Relaxed point defects in LaAuO (P4/nmm)

Each is one defect in a periodic cell, named by the atoms that it adds and removes. Nearby atoms may have rearranged, and its site needn't be the most stable one. Unless it was free, the lattice is the bulk crystal's, which may come from another functional.

One interstitial O atom (Au16La16O17), loosely relaxed in HSE06:
49
Lattice="0 8.1002 -7.5616 8.1002 0 -7.5616 -8.1002 0 -7.5616" pbc="T T T"
Au -1.128 6.98 -19.537
Au 1.099 5.296 -18.545
La -5.104 7.031 -16.43
La -1.047 7.065 -16.358
La 3.078 7.215 -16.322
La -1.051 3.033 -16.228
O 3.014 5.058 -15.168
O -3.095 7.052 -15.189
O 0.963 7.091 -15.158
O 0.998 3.039 -15.137
O -1.044 5.065 -15.123
O 5.065 7.068 -15.057
La 0.998 0.983 -13.952
La 5.028 5.034 -13.944
La -3.103 5.052 -13.936
La 1.002 5.085 -13.925
Au 2.965 3.171 -12.078
Au -1.044 3.004 -12.027
Au -5.193 3.06 -11.962
Au 2.989 7.011 -11.971
Au -5.076 7.063 -11.993
Au -1.064 7.062 -12.023
Au 5.507 1.753 -11.099
Au 0.817 0.814 -10.782
Au -3.105 1.012 -10.708
Au 0.921 5.006 -10.722
Au 5.052 4.979 -10.742
Au -3.098 5.07 -10.739
O 4.204 0.928 -9.747
La 3.063 2.837 -8.853
La -1.047 3.006 -8.859
La -5.098 3.054 -8.817
La -1.094 7.09 -8.815
O -5.115 0.988 -7.646
O -1.082 0.993 -7.608
O 7.063 0.983 -7.561
O -3.074 3.013 -7.611
O 0.945 2.968 -7.624
O -1.061 5.033 -7.636
O 3.021 5.025 -7.649
O 0.964 7.074 -7.649
O 5.032 3.006 -7.503
O 2.958 0.997 -7.322
La -3.108 0.97 -6.465
La 1.006 5.028 -6.528
La 0.913 0.99 -6.318
La 5.04 0.987 -6.274
Au -0.588 3.3 -4.141
Au 0.97 0.936 -3.148

One interstitial O atom (Au16La16O17, charge -1, atomic moments summing to 0.5 μB), loosely relaxed in HSE06:
49
Lattice="0 8.1002 -7.5616 8.1002 0 -7.5616 -8.1002 0 -7.5616" pbc="T T T"
Au -0.896 7.213 -19.388
Au 0.94 5.12 -18.325
La -1.097 3.052 -16.413
La -5.05 7.001 -16.422
La 3.003 7.114 -16.345
La -1.02 7.094 -16.206
O 0.943 3.047 -15.394
O 3.033 5.067 -15.246
O 5.063 7.091 -15.151
O -1.031 5.03 -15.096
O -3.08 7.072 -15.093
O 1.018 7.05 -15.061
La 1.11 1.104 -14
La 5.042 5.041 -14.047
La 1.089 4.886 -13.93
La -3.037 5.069 -13.872
O 2.765 2.673 -13.34
Au -0.992 2.963 -11.994
Au -5.01 3.077 -12.028
Au -1.06 7.029 -11.998
Au 3.033 6.974 -12.032
Au -5.138 7.089 -11.986
Au 3.575 3.564 -11.621
Au 5.366 5.388 -10.902
Au -2.985 0.956 -10.768
Au 0.979 0.982 -10.728
Au 5.055 0.996 -10.71
Au -3.022 5.087 -10.71
Au 1.014 5.053 -10.722
La -5.072 3.034 -8.904
La -0.99 3.006 -8.789
La -1.001 7.099 -8.808
La 2.992 2.995 -8.682
O -5.061 0.942 -7.858
O -3.036 3.039 -7.697
O 7.076 1.023 -7.613
O -1.008 5.068 -7.592
O 1.02 7.073 -7.608
O -1.053 1.028 -7.505
O 3.017 0.981 -7.493
O 0.978 3.02 -7.49
O 5.038 3.029 -7.541
O 3.026 5.04 -7.541
La -3.241 1.106 -6.362
La 0.968 0.976 -6.283
La 5.1 0.995 -6.348
La 0.993 5.101 -6.344
Au -1.145 3.03 -4.464
Au 0.937 0.94 -3.193

One interstitial O atom (Au16La16O17, charge -2), relaxed in HSE06:
49
Lattice="0 8.1002 -7.5616 8.1002 0 -7.5616 -8.1002 0 -7.5616" pbc="T T T"
Au -0.871 7.242 -19.482
Au 0.896 5.155 -18.321
La -1.11 3.071 -16.428
La -5.032 6.987 -16.433
La 2.998 7.122 -16.338
La -1.015 7.097 -16.226
O 0.927 3.053 -15.42
O 3.04 5.068 -15.243
O 5.065 7.09 -15.152
O -1.029 5.037 -15.089
O 1.023 7.046 -15.055
O -3.07 7.073 -15.083
La 1.102 1.099 -13.988
La 5.046 5.047 -14.024
La 1.092 4.871 -13.93
La -3.029 5.073 -13.871
O 2.735 2.671 -13.408
Au -0.988 2.925 -11.989
Au -4.971 3.11 -12.018
Au 3.042 6.926 -12.029
Au -1.051 7.023 -11.998
Au -5.169 7.097 -11.985
Au 3.549 3.553 -11.62
Au -2.955 0.906 -10.768
Au 5.379 5.405 -10.833
Au 0.989 0.999 -10.666
Au 5.004 1.029 -10.717
Au 1.031 4.994 -10.727
Au -2.999 5.103 -10.701
La -5.074 3.03 -8.885
La -0.982 3.001 -8.779
La -0.999 7.1 -8.813
La 2.984 2.989 -8.677
O -5.053 0.926 -7.876
O -3.035 3.045 -7.689
O 7.073 1.028 -7.65
O -1.01 5.07 -7.592
O 1.022 7.07 -7.641
O -1.058 1.031 -7.498
O 3.02 0.979 -7.469
O 0.975 3.023 -7.463
O 5.04 3.031 -7.536
O 3.027 5.042 -7.533
La -3.25 1.106 -6.364
La 0.965 0.971 -6.282
La 5.126 0.99 -6.345
La 0.988 5.125 -6.341
Au -1.194 3.044 -4.465
Au 0.952 0.935 -3.197

O in place of one La atom (Au16La15O17, charge +3), loosely relaxed in r2SCAN:
48
Lattice="0 8.1002 -7.5616 8.1002 0 -7.5616 -8.1002 0 -7.5616" pbc="T T T"
Au 0.294 7.804 -19.308
Au -0.634 4.952 -18.824
Au -2.581 7.036 -18.744
La -0.661 2.975 -16.443
La -4.669 7.054 -16.328
La -0.634 6.971 -16.159
La 3.256 6.935 -16.115
O 5.318 6.885 -15.336
O 1.259 3.064 -15.236
O -2.701 2.918 -15.109
O -4.749 4.985 -15.064
O -0.704 4.957 -15.068
O -2.652 6.951 -15.047
O 1.309 6.938 -14.887
O 3.367 4.936 -14.836
La -2.74 4.909 -13.958
La 1.291 4.787 -13.787
La 5.539 5.076 -13.85
O 7.307 6.915 -13.495
Au -0.722 6.923 -12.033
Au 1.889 6.935 -11.526
Au -1.107 4.21 -11.377
Au -3.326 6.695 -11.409
Au 2.873 0.574 -11.263
Au -4.522 1.201 -11.292
Au 0.959 2.418 -11.286
Au -6.567 3.142 -11.33
Au -1.782 1.556 -11.205
Au 4.824 2.537 -11.245
Au -3.868 3.949 -11.208
Au 3.722 4.956 -11.225
Au -5.935 5.839 -11.206
La -0.75 6.896 -9.053
La -0.708 2.808 -8.555
La 3.303 2.899 -8.562
La -4.782 2.865 -8.458
O 7.137 0.876 -8.324
O 1.313 6.743 -8.234
O -0.761 4.879 -7.79
O -4.562 0.848 -7.54
O 3.372 0.877 -7.378
O 1.293 2.963 -7.366
O -0.67 0.851 -7.312
O -2.662 2.912 -7.262
La 5.774 0.71 -6.562
La 1.147 5.337 -6.515
La -2.787 0.824 -6.185
La 1.377 0.929 -6.161

O in place of one La atom (Au16La15O17, charge +1), relaxed in r2SCAN:
48
Lattice="0 8.1002 -7.5616 8.1002 0 -7.5616 -8.1002 0 -7.5616" pbc="T T T"
Au -1.937 7.043 -19.09
Au -0.454 4.694 -19.006
Au 0.642 7.893 -18.936
La -0.553 2.635 -16.697
La -0.556 6.811 -16.293
La -4.711 6.782 -16.241
La 3.47 6.636 -16.059
O 1.378 2.785 -15.545
O -0.62 4.721 -15.538
O -2.597 6.707 -15.154
O 1.414 6.667 -15.014
O 5.486 6.658 -14.949
O 3.406 4.608 -14.846
La -2.511 4.529 -14.134
La 1.117 4.36 -13.991
La 5.443 4.714 -13.686
O -1.027 2.857 -13.534
Au -0.575 6.799 -12.197
Au 3.593 6.459 -11.713
Au -4.121 1.159 -11.47
Au -6.491 2.765 -11.419
Au 3.292 0.54 -11.324
Au -1.421 1.641 -11.328
Au -3.915 3.847 -11.341
Au -3.15 6.497 -11.282
Au 1.254 2.478 -11.228
Au -5.909 5.727 -11.116
Au -1.263 4.349 -11.019
Au 1.403 5.164 -10.968
La 3.286 2.657 -8.889
La -0.63 6.575 -8.805
La -4.637 2.59 -8.591
La -0.663 2.662 -8.472
O 7.195 0.594 -8.318
O 5.372 2.726 -8.162
O 1.364 6.547 -7.73
O -4.481 0.615 -7.562
O 3.437 4.656 -7.628
O 3.453 0.681 -7.548
O 1.414 2.655 -7.455
O -0.585 0.645 -7.377
O -0.655 4.654 -7.34
O -2.622 2.641 -7.205
La 5.75 0.897 -6.651
La 1.47 4.778 -6.371
La 1.489 0.6 -6.253
La -2.693 0.515 -6.222
Au 1.459 0.042 -3.241

O in place of one La atom (Au16La15O17, charge +3), relaxed in HSE06:
48
Lattice="0 8.1002 -7.5616 8.1002 0 -7.5616 -8.1002 0 -7.5616" pbc="T T T"
Au 0.259 7.798 -19.294
Au -0.686 4.929 -18.797
Au -2.615 7.062 -18.738
La -0.646 2.976 -16.401
La -4.673 7.043 -16.315
La 3.258 6.94 -16.132
La -0.646 6.972 -16.146
O 5.317 6.892 -15.357
O 1.271 3.077 -15.219
O -2.697 2.914 -15.099
O -4.751 4.976 -15.06
O -0.702 4.962 -15.059
O -2.658 6.945 -15.056
O 3.36 4.947 -14.855
O 1.312 6.949 -14.911
La -2.74 4.915 -13.966
La 5.536 5.082 -13.891
La 1.292 4.814 -13.798
O 7.296 6.89 -13.493
Au -0.712 6.968 -12.01
Au 1.915 6.915 -11.514
Au -1.12 4.266 -11.353
Au -3.31 6.673 -11.393
Au 2.891 0.576 -11.265
Au -4.525 1.19 -11.295
Au 0.961 2.433 -11.281
Au -6.596 3.135 -11.339
Au -1.777 1.594 -11.204
Au 4.914 2.502 -11.205
Au -3.894 3.928 -11.208
Au 3.753 4.923 -11.226
Au -5.949 5.839 -11.2
La -0.736 6.909 -9.035
La -0.709 2.805 -8.548
La -4.781 2.869 -8.463
La 3.31 2.897 -8.545
O 7.144 0.879 -8.302
O 1.318 6.731 -8.229
O -0.76 4.874 -7.803
O -4.557 0.849 -7.576
O 3.373 0.872 -7.389
O 1.294 2.955 -7.384
O -0.671 0.849 -7.32
O -2.671 2.916 -7.284
La 5.775 0.694 -6.558
La 1.133 5.329 -6.522
La -2.793 0.824 -6.23
La 1.378 0.926 -6.188

O in place of one La atom (Au16La15O17, charge +1), loosely relaxed in HSE06:
48
Lattice="0 8.1002 -7.5616 8.1002 0 -7.5616 -8.1002 0 -7.5616" pbc="T T T"
Au -1.95 7.066 -19.078
Au -0.445 4.725 -18.985
Au 0.631 7.893 -18.922
La -0.548 2.639 -16.683
La -0.558 6.811 -16.282
La -4.713 6.777 -16.238
La 3.472 6.632 -16.046
O 1.381 2.796 -15.542
O -0.618 4.726 -15.534
O -2.598 6.707 -15.159
O 1.414 6.675 -15.014
O 5.49 6.654 -14.95
O 3.409 4.609 -14.835
La -2.51 4.522 -14.15
La 1.115 4.366 -13.999
La 5.45 4.714 -13.691
O -1.035 2.856 -13.552
Au -0.587 6.818 -12.169
Au 3.594 6.435 -11.717
Au -4.125 1.139 -11.472
Au -1.438 1.668 -11.352
Au -6.483 2.773 -11.421
Au 3.28 0.527 -11.333
Au -3.892 3.824 -11.326
Au -3.158 6.484 -11.296
Au 1.247 2.48 -11.209
Au -5.901 5.716 -11.125
Au -1.251 4.365 -11.009
Au 1.398 5.171 -10.973
La 3.289 2.655 -8.877
La -0.624 6.574 -8.787
La -4.637 2.593 -8.583
La -0.669 2.661 -8.467
O 7.191 0.593 -8.326
O 5.373 2.726 -8.173
O 1.369 6.531 -7.732
O -4.469 0.614 -7.581
O 3.436 4.652 -7.626
O 3.451 0.679 -7.545
O 1.41 2.651 -7.463
O -0.588 0.645 -7.377
O -0.653 4.646 -7.335
O -2.62 2.645 -7.208
La 5.75 0.904 -6.667
La 1.472 4.766 -6.38
La 1.485 0.606 -6.265
La -2.694 0.514 -6.243
Au 1.471 0.033 -3.244

One interstitial Au atom (Au17La16O16, charge +3), relaxed in r2SCAN:
49
Lattice="0 8.1002 -7.5616 8.1002 0 -7.5616 -8.1002 0 -7.5616" pbc="T T T"
Au -1.111 7.036 -19.494
Au 0.789 5.016 -18.374
La -5.072 7.1 -16.397
La -1.024 3.016 -16.327
La -1.017 7.118 -16.327
La 3.037 7.099 -16.268
O 1.011 3.024 -15.183
O 3.019 5.042 -15.17
O -5.05 5.091 -15.159
O -1.012 5.065 -15.196
O -3.045 7.1 -15.156
O -1.036 1.005 -15.088
O -7.075 7.102 -15.111
O 1.009 7.105 -15.118
O 5.045 7.1 -15.077
La 1.005 1.031 -13.947
La 0.987 5.046 -13.945
La -3.011 5.067 -13.948
La 5.036 5.069 -13.916
Au -0.989 3.227 -11.983
Au -4.87 3.268 -11.971
Au -1.019 6.782 -11.968
Au 2.817 6.87 -11.939
Au 3.095 3.645 -11.798
Au -5.107 6.378 -11.694
Au 3.126 0.967 -11.332
Au 0.44 1.029 -10.885
Au 5.185 5.2 -10.774
Au -2.795 1.232 -10.727
Au -2.894 5.014 -10.674
Au 0.893 5.05 -10.665
La -5.051 3.031 -8.844
La 3.015 3.05 -8.74
La -1 3.064 -8.741
La -1.024 7.057 -8.728
O -5.072 1.02 -7.601
O -3.057 3.041 -7.56
O 5.052 3.022 -7.58
O -0.992 1.033 -7.509
O 3.034 1.025 -7.527
O 1.022 3.037 -7.509
O -1.015 5.063 -7.491
La -3.051 1.015 -6.414
La 1.035 5.074 -6.363
La 1.025 1.01 -6.286
La 5.05 1.033 -6.283
Au -0.959 3.204 -4.328
Au -2.27 0.977 -3.437
Au 0.753 0.714 -3.201

One interstitial Au atom (Au17La16O16, charge +1), relaxed in r2SCAN:
49
Lattice="0 8.1002 -7.5616 8.1002 0 -7.5616 -8.1002 0 -7.5616" pbc="T T T"
Au -1.069 6.977 -19.572
Au 0.897 5.006 -18.233
La -5.066 7.09 -16.388
La -1.001 3.036 -16.343
La -1.022 7.087 -16.344
La 3.035 7.076 -16.313
O 3.03 5.048 -15.151
O -1.012 5.062 -15.159
O -1.027 1.004 -15.098
O 1.018 3.022 -15.145
O -7.072 7.088 -15.112
O -3.045 7.1 -15.144
O 1.013 7.102 -15.127
O 5.048 7.09 -15.098
La 1.002 1.012 -13.93
La -3.012 5.064 -13.939
La 0.987 5.058 -13.937
La 5.064 5.072 -13.903
Au -4.866 3.243 -12.01
Au -1.035 3.175 -11.996
Au -0.992 6.936 -12.003
Au 2.84 6.878 -12.002
Au 3.046 3.659 -11.888
Au -5.069 6.461 -11.886
Au 3.053 1.008 -11.347
Au 0.405 1.003 -10.795
Au -2.866 1.218 -10.675
Au -2.894 5.043 -10.681
Au 0.867 5.08 -10.681
Au 5.17 5.131 -10.672
La -5.06 3.036 -8.827
La 3.033 3.044 -8.754
La -1.007 3.061 -8.749
La -1.015 7.062 -8.747
O -5.062 1.014 -7.585
O -3.054 3.034 -7.554
O 5.06 3.018 -7.569
O 3.046 5.076 -7.592
O -0.995 1.02 -7.536
O 3.038 1.011 -7.536
O 1.025 3.03 -7.534
O -1.011 5.063 -7.528
La -3.026 1.013 -6.371
La 1.013 1.009 -6.295
La 5.063 1.012 -6.297
La 1.013 5.053 -6.34
Au -0.948 3.16 -4.452
Au -2.402 1.022 -3.236
Au 0.827 0.797 -3.122

One interstitial Au atom (Au17La16O16, charge +2, atomic moments summing to 0.5 μB), relaxed in r2SCAN:
49
Lattice="0 8.1002 -7.5616 8.1002 0 -7.5616 -8.1002 0 -7.5616" pbc="T T T"
Au -1.084 7.015 -19.531
Au 0.858 5.003 -18.3
La -5.068 7.095 -16.394
La -1.012 3.034 -16.321
La -1.02 7.096 -16.332
La 3.032 7.087 -16.286
O 1.013 3.026 -15.153
O 3.023 5.046 -15.153
O -1.014 5.065 -15.161
O -1.032 1.004 -15.093
O -7.078 7.099 -15.118
O -3.046 7.096 -15.144
O 1.01 7.101 -15.117
O 5.046 7.097 -15.09
La 1.002 1.02 -13.934
La -3.02 5.062 -13.934
La 0.988 5.053 -13.929
La 5.055 5.071 -13.915
Au -4.885 3.223 -12.003
Au -1.023 3.159 -11.995
Au -1.012 6.853 -11.994
Au 2.812 6.902 -11.976
Au 3.068 3.658 -11.848
Au -5.088 6.424 -11.795
Au 3.134 0.989 -11.326
Au 0.468 1.008 -10.821
Au -2.856 1.189 -10.673
Au -2.889 5.008 -10.692
Au 0.866 5.067 -10.685
Au 5.175 5.183 -10.719
La -5.06 3.036 -8.832
La -1.009 3.062 -8.76
La 3.025 3.05 -8.745
La -1.023 7.063 -8.744
O -5.069 1.017 -7.59
O -3.055 3.038 -7.563
O 5.055 3.021 -7.571
O 3.045 5.087 -7.59
O -0.996 1.028 -7.536
O 3.034 1.02 -7.532
O 1.017 3.034 -7.535
O -1.017 5.063 -7.528
La -3.037 1.014 -6.396
La 1.014 5.065 -6.365
La 1.014 1.016 -6.291
La 5.056 1.023 -6.285
Au -0.934 3.216 -4.386
Au -2.293 1.024 -3.35
Au 0.775 0.754 -3.163

One interstitial Au atom (Au17La16O16, charge +3), relaxed in HSE06:
49
Lattice="0 8.1002 -7.5616 8.1002 0 -7.5616 -8.1002 0 -7.5616" pbc="T T T"
Au -1.107 7.045 -19.49
Au 0.775 5.037 -18.418
La -5.072 7.095 -16.384
La -1.025 3.025 -16.286
La -1.027 7.112 -16.298
La 3.034 7.106 -16.247
O 1.014 3.032 -15.171
O 3.02 5.047 -15.158
O -5.053 5.088 -15.154
O -1.011 5.067 -15.164
O -1.034 1.004 -15.092
O -7.078 7.103 -15.121
O -3.052 7.094 -15.145
O 1.005 7.1 -15.115
O 5.05 7.103 -15.09
La 1.005 1.03 -13.957
La 0.996 5.048 -13.938
La -3.02 5.063 -13.95
La 5.041 5.076 -13.943
Au -0.996 3.214 -11.988
Au -1.003 6.76 -11.967
Au -4.891 3.259 -11.946
Au 2.826 6.885 -11.92
Au 3.113 3.65 -11.803
Au -5.099 6.37 -11.671
Au 3.138 0.968 -11.319
Au 0.458 1.019 -10.883
Au 5.193 5.225 -10.782
Au -2.813 1.23 -10.744
Au -2.871 4.97 -10.688
Au 0.896 5.051 -10.665
La -5.047 3.036 -8.819
La 3.015 3.046 -8.73
La -1.001 3.056 -8.746
La -1.021 7.06 -8.726
O -5.076 1.018 -7.601
O -3.05 3.045 -7.566
O 5.049 3.023 -7.57
O -0.997 1.032 -7.517
O 3.036 1.027 -7.523
O 1.016 3.034 -7.525
O -1.017 5.06 -7.514
La -3.058 1.017 -6.436
La 1.028 5.073 -6.402
La 1.02 1.008 -6.309
La 5.055 1.03 -6.294
Au -0.981 3.223 -4.281
Au -2.259 0.971 -3.463
Au 0.734 0.726 -3.234

One interstitial Au atom (Au17La16O16, charge +1), relaxed in HSE06:
49
Lattice="0 8.1002 -7.5616 8.1002 0 -7.5616 -8.1002 0 -7.5616" pbc="T T T"
Au -1.074 6.952 -19.558
Au 0.874 4.999 -18.247
La -5.065 7.087 -16.367
La -1.004 3.038 -16.314
La -1.021 7.087 -16.315
La 3.033 7.083 -16.306
O 3.033 5.051 -15.155
O -1.023 1.007 -15.091
O 1.018 3.018 -15.138
O -1.013 5.063 -15.147
O -7.073 7.091 -15.119
O -3.046 7.104 -15.139
O 1.015 7.103 -15.125
O 5.045 7.093 -15.104
La 1.007 1.007 -13.935
La -3.02 5.069 -13.948
La 0.995 5.055 -13.948
La 5.066 5.069 -13.931
Au -4.876 3.248 -11.951
Au -1.037 3.184 -12
Au -0.992 6.926 -12.001
Au 3.064 3.673 -11.855
Au -5.086 6.45 -11.852
Au 2.85 6.87 -11.945
Au 3.051 1.012 -11.345
Au 0.392 0.989 -10.824
Au -2.855 1.202 -10.733
Au -2.878 5.042 -10.686
Au 0.85 5.074 -10.685
Au 5.199 5.136 -10.685
La -5.062 3.038 -8.804
La 3.041 3.04 -8.747
La -1.007 3.053 -8.739
La -1.019 7.07 -8.737
O -5.063 1.013 -7.582
O -3.054 3.031 -7.557
O 5.059 3.02 -7.565
O 3.044 5.074 -7.595
O -1.001 1.018 -7.53
O 3.039 1.013 -7.534
O 1.029 3.028 -7.545
O -1.012 5.062 -7.541
La -3.033 1.015 -6.375
La 1.011 5.054 -6.371
La 1.01 1.01 -6.317
La 5.067 1.014 -6.315
Au -0.944 3.18 -4.439
Au -2.389 1.04 -3.272
Au 0.815 0.812 -3.177

One interstitial Au atom (Au17La16O16, charge +2, atomic moments summing to 0.5 μB), relaxed in HSE06:
49
Lattice="0 8.1002 -7.5616 8.1002 0 -7.5616 -8.1002 0 -7.5616" pbc="T T T"
Au -1.078 7.002 -19.525
Au 0.844 5.014 -18.323
La -5.069 7.091 -16.377
La -1.016 3.035 -16.294
La -1.023 7.098 -16.307
La 3.028 7.092 -16.28
O 1.015 3.024 -15.153
O 3.025 5.049 -15.155
O -1.015 5.066 -15.152
O -1.031 1.006 -15.092
O -7.078 7.099 -15.123
O -3.051 7.1 -15.14
O 1.01 7.101 -15.117
O 5.043 7.098 -15.099
La 1.004 1.017 -13.942
La -3.025 5.065 -13.947
La 0.992 5.051 -13.94
La 5.054 5.073 -13.938
Au -4.899 3.238 -11.954
Au -1.026 3.166 -11.984
Au -1.008 6.835 -11.99
Au 2.826 6.893 -11.926
Au 3.088 3.672 -11.829
Au -5.091 6.415 -11.766
Au 3.139 0.994 -11.329
Au 0.465 0.995 -10.842
Au -2.863 1.183 -10.729
Au -2.882 4.994 -10.699
Au 0.866 5.058 -10.678
Au 5.197 5.195 -10.732
La -5.058 3.04 -8.814
La 3.026 3.044 -8.741
La -1.007 3.053 -8.746
La -1.025 7.064 -8.731
O -5.07 1.016 -7.592
O -3.056 3.038 -7.562
O 5.051 3.022 -7.568
O 3.043 5.082 -7.595
O -1 1.025 -7.523
O 3.034 1.019 -7.532
O 1.02 3.032 -7.538
O -1.016 5.06 -7.53
La -3.046 1.017 -6.403
La 1.018 5.064 -6.392
La 1.013 1.013 -6.313
La 5.058 1.023 -6.303
Au -0.942 3.237 -4.359
Au -2.278 1.032 -3.376
Au 0.754 0.761 -3.214

La in place of one Au atom (Au15La17O16, charge +2), loosely relaxed in r2SCAN:
48
Lattice="0 8.1002 -7.5616 8.1002 0 -7.5616 -8.1002 0 -7.5616" pbc="T T T"
Au -2.053 6.053 -18.605
Au 0.999 5.269 -18.272
La -1.018 3.216 -16.426
La -4.902 7.113 -16.421
La 3.057 7.171 -16.267
La -0.98 7.14 -15.904
O 1.107 3.19 -15.315
O 5.152 7.217 -15.189
O -2.993 3.132 -15.111
O -4.99 5.141 -15.122
O 3.124 5.135 -15.115
O -0.972 5.065 -14.92
O -3.046 7.147 -14.906
O 1.113 7.129 -14.892
La 1.106 1.128 -14.305
La 5.186 5.209 -14.021
La -3.044 5.078 -13.752
La 1.149 5.052 -13.814
Au -0.824 3.006 -11.974
Au -5.07 3.133 -12.027
Au -0.989 7.044 -12.03
Au 3.297 7.15 -11.985
Au -5.112 7.258 -11.971
Au 2.193 2.245 -11.641
La 0.072 0.082 -11.386
Au 4.25 4.018 -11.341
Au -2.839 0.966 -10.695
Au 4.865 1.067 -10.667
Au 1.097 4.99 -10.692
Au -2.945 5.189 -10.647
La -0.958 7.181 -8.966
La -4.918 3.191 -8.918
La -0.952 3.084 -8.715
La 3.043 3.075 -8.65
O 7.119 1.145 -7.769
O 1.116 7.149 -7.773
O -4.919 1.126 -7.74
O -0.916 5.184 -7.645
O 3.081 1.074 -7.459
O -2.978 3.139 -7.544
O 1.041 3.109 -7.473
O -0.987 1.135 -7.334
La 5.177 1.104 -6.376
La 1.076 5.212 -6.391
La -3.058 1.166 -6.238
La 1.08 1.104 -6.148
Au -0.894 3.349 -4.43
Au 1.159 1.188 -3.071

La in place of one Au atom (Au15La17O16, charge +4), relaxed in r2SCAN:
48
Lattice="0 8.1002 -7.5616 8.1002 0 -7.5616 -8.1002 0 -7.5616" pbc="T T T"
Au -0.745 7.617 -19.423
Au 0.942 5.644 -18.182
La -1.163 3.122 -16.554
La -5.108 7.01 -16.418
La 3.022 7.03 -16.172
La -1.065 7.174 -16.192
O 0.875 3.074 -15.335
O -1.1 5.083 -15.178
O -3.031 3.04 -15.105
O 2.96 4.99 -15.055
O 5.074 6.96 -15.051
O -3.147 7.073 -15.107
O 0.966 7.048 -14.992
La 0.804 1.014 -14.331
La 0.887 4.988 -13.902
La 5.01 4.967 -13.888
La -3.044 5.076 -13.867
Au -4.436 2.989 -11.976
Au -1.239 2.985 -12.022
Au 3.024 6.945 -12.025
Au -1.332 7.029 -11.983
Au -5.011 7.1 -11.881
Au 3.389 3.951 -11.343
La 1.352 1.589 -11.136
Au 5.478 5.742 -10.947
Au 0.776 5.03 -10.753
Au -3.045 0.81 -10.658
Au 4.614 1.158 -10.673
Au -3.122 5.123 -10.622
O 0.909 1.816 -9.091
La -5.131 3.04 -8.874
La -1.125 6.899 -8.864
La -1.236 2.965 -8.799
La 3.039 3.008 -8.513
O 6.957 0.97 -7.9
O -5.169 0.978 -7.683
O 0.904 7.027 -7.673
O -3.184 2.98 -7.505
O 3.027 0.978 -7.358
O -0.905 4.802 -7.38
O 2.875 5.011 -7.404
O -1.097 1.096 -7.279
La -3.214 0.938 -6.306
La 5.121 0.945 -6.334
La 0.965 0.853 -6.207
La 0.978 5.355 -6.114
Au 0.979 2.983 -3.871
Au 0.824 0.312 -3.198

La in place of one Au atom (Au15La17O16, charge +3, atomic moments summing to 0.4 μB), loosely relaxed in r2SCAN:
48
Lattice="0 8.1002 -7.5616 8.1002 0 -7.5616 -8.1002 0 -7.5616" pbc="T T T"
Au -2.174 6.111 -18.612
Au 0.887 5.323 -18.253
La -0.988 3.174 -16.43
La -4.902 7.096 -16.396
La 3.123 7.108 -16.301
La -0.996 7.091 -15.929
O -0.936 1.122 -15.291
O 1.13 3.195 -15.339
O -6.955 7.128 -15.25
O -2.963 3.115 -15.144
O -4.962 5.107 -15.128
O 3.145 5.114 -15.098
O 5.183 7.164 -15.142
O 1.122 7.105 -14.978
O -0.973 5.047 -14.919
O -3.041 7.124 -14.895
La 1.162 1.151 -14.3
La 5.196 5.15 -13.966
La 1.148 5.06 -13.836
La -3.026 5.05 -13.74
Au -5.001 2.942 -12.049
Au -0.87 2.95 -11.978
Au -0.96 7.132 -11.993
Au -5.158 7.358 -11.982
Au 3.312 7.468 -11.949
Au 2.191 2.326 -11.598
Au 3.632 4.638 -11.351
La 0.062 0.11 -11.311
Au -2.782 1.041 -10.69
Au 4.97 0.992 -10.692
Au 0.809 4.945 -10.717
Au -2.814 5.17 -10.62
La -4.892 3.187 -8.937
La -0.918 7.141 -8.893
La -0.95 3.079 -8.701
La 3.1 3.058 -8.701
O -4.893 1.127 -7.759
O 3.107 1.03 -7.557
O -0.878 5.144 -7.553
O -2.963 3.113 -7.521
O 1.085 3.067 -7.525
O -0.965 1.09 -7.391
La 5.173 1.101 -6.411
La 1.142 5.125 -6.367
La -3.015 1.135 -6.244
La 1.109 1.065 -6.217
Au -0.826 3.268 -4.416
Au 1.118 1.113 -3.109

La in place of one Au atom (Au15La17O16, charge +4), relaxed in HSE06:
48
Lattice="0 8.1002 -7.5616 8.1002 0 -7.5616 -8.1002 0 -7.5616" pbc="T T T"
Au -0.744 7.661 -19.4
Au 0.904 5.648 -18.236
La -1.164 3.121 -16.536
La -5.106 7.016 -16.411
La 3.018 7.017 -16.158
La -1.07 7.17 -16.18
O 0.874 3.073 -15.332
O -1.102 5.08 -15.183
O -3.039 3.036 -15.113
O 5.072 6.96 -15.067
O -3.144 7.072 -15.115
O 2.958 4.986 -15.05
O 0.962 7.044 -15.002
La 0.803 1.02 -14.33
La 0.882 4.985 -13.916
La 5.01 4.971 -13.909
La -3.044 5.072 -13.883
Au -4.45 2.988 -11.967
Au -1.268 2.97 -11.991
Au 3.021 6.917 -11.997
Au -1.351 7.028 -11.952
Au -4.969 7.065 -11.835
Au 3.427 3.97 -11.278
La 1.357 1.604 -11.106
Au 5.521 5.75 -10.99
Au 0.766 5.032 -10.798
Au -3.061 0.799 -10.69
Au 4.616 1.2 -10.74
Au -3.083 5.092 -10.65
O 0.903 1.849 -9.075
La -5.124 3.042 -8.856
La -1.121 6.898 -8.853
La -1.23 2.965 -8.771
La 3.023 3.013 -8.482
O 6.957 0.967 -7.898
O -5.17 0.981 -7.676
O 0.905 7.035 -7.678
O -3.18 2.979 -7.497
O 3.019 0.967 -7.366
O -0.904 4.812 -7.375
O 2.876 5.024 -7.412
O -1.094 1.087 -7.272
La 5.111 0.944 -6.356
La -3.214 0.932 -6.327
La 0.964 0.837 -6.21
La 0.985 5.362 -6.134
Au 0.973 2.972 -3.842
Au 0.824 0.302 -3.231
